Relaxed surfaces of ZnTi2Au2 (I4/mmm)

Miller indices refer to the conventional cell with roughly a = 3.2 Å, c = 16.0 Å. A slab's termination, or an adsorbate's site, needn't be the most stable one. Unless it was free, the lattice is the bulk crystal's, which may come from another functional.

A (001) slab (4 Au, 4 Ti and 2 Zn atoms), relaxed in r2SCAN:
10
Lattice="3.3622 0 0 0 3.3622 0 0 0 27.4759" pbc="T T F"
Au 0 0 7.322
Ti 1.681 1.681 8.686
Zn 0 0 10.179
Ti 1.681 1.681 11.544
Au 0 0 12.931
Au 1.681 1.681 14.545
Ti 0 0 15.931
Zn 1.681 1.681 17.297
Ti 0 0 18.79
Au 1.681 1.681 20.155

A (001) slab with OH added as an adsorbate (16 Au, 1 H, 1 O, 16 Ti and 8 Zn atoms, net moment 2.3 μB), relaxed in r2SCAN with the first 20 atoms held:
42
Lattice="6.7244 0 0 0 6.7244 0 0 0 27.4759" pbc="T T F"
Au 0 0 6.072
Au 3.362 0 6.072
Au 0 3.362 6.072
Au 3.362 3.362 6.072
Ti 1.681 1.681 7.436
Ti 5.043 1.681 7.436
Ti 1.681 5.043 7.436
Ti 5.043 5.043 7.436
Zn 0 0 8.929
Zn 3.362 0 8.929
Zn 0 3.362 8.929
Zn 3.362 3.362 8.929
Ti 1.681 1.681 10.294
Ti 5.043 1.681 10.294
Ti 1.681 5.043 10.294
Ti 5.043 5.043 10.294
Au 0 0 11.681
Au 3.362 0 11.681
Au 0 3.362 11.681
Au 3.362 3.362 11.681
Au 1.7 1.694 13.301
Au 5.024 1.693 13.302
Au 1.686 5.031 13.301
Au 5.038 5.032 13.301
Ti 0.001 0.01 14.573
Ti 3.363 3.378 14.717
Ti 6.723 3.354 14.682
Ti 3.361 6.707 14.681
Zn 1.586 1.563 16.083
Zn 5.139 1.559 16.084
Zn 1.538 5.16 16.106
Zn 5.187 5.163 16.106
Ti 3.366 3.365 17.365
Ti 6.723 3.315 17.512
Ti 3.36 6.713 17.506
Ti 0.003 0.035 18.026
Au 1.883 1.865 18.9
Au 4.842 1.861 18.901
Au 1.872 4.841 18.89
Au 4.853 4.844 18.892
O 0.001 6.524 19.89
H 0.007 0.276 20.723
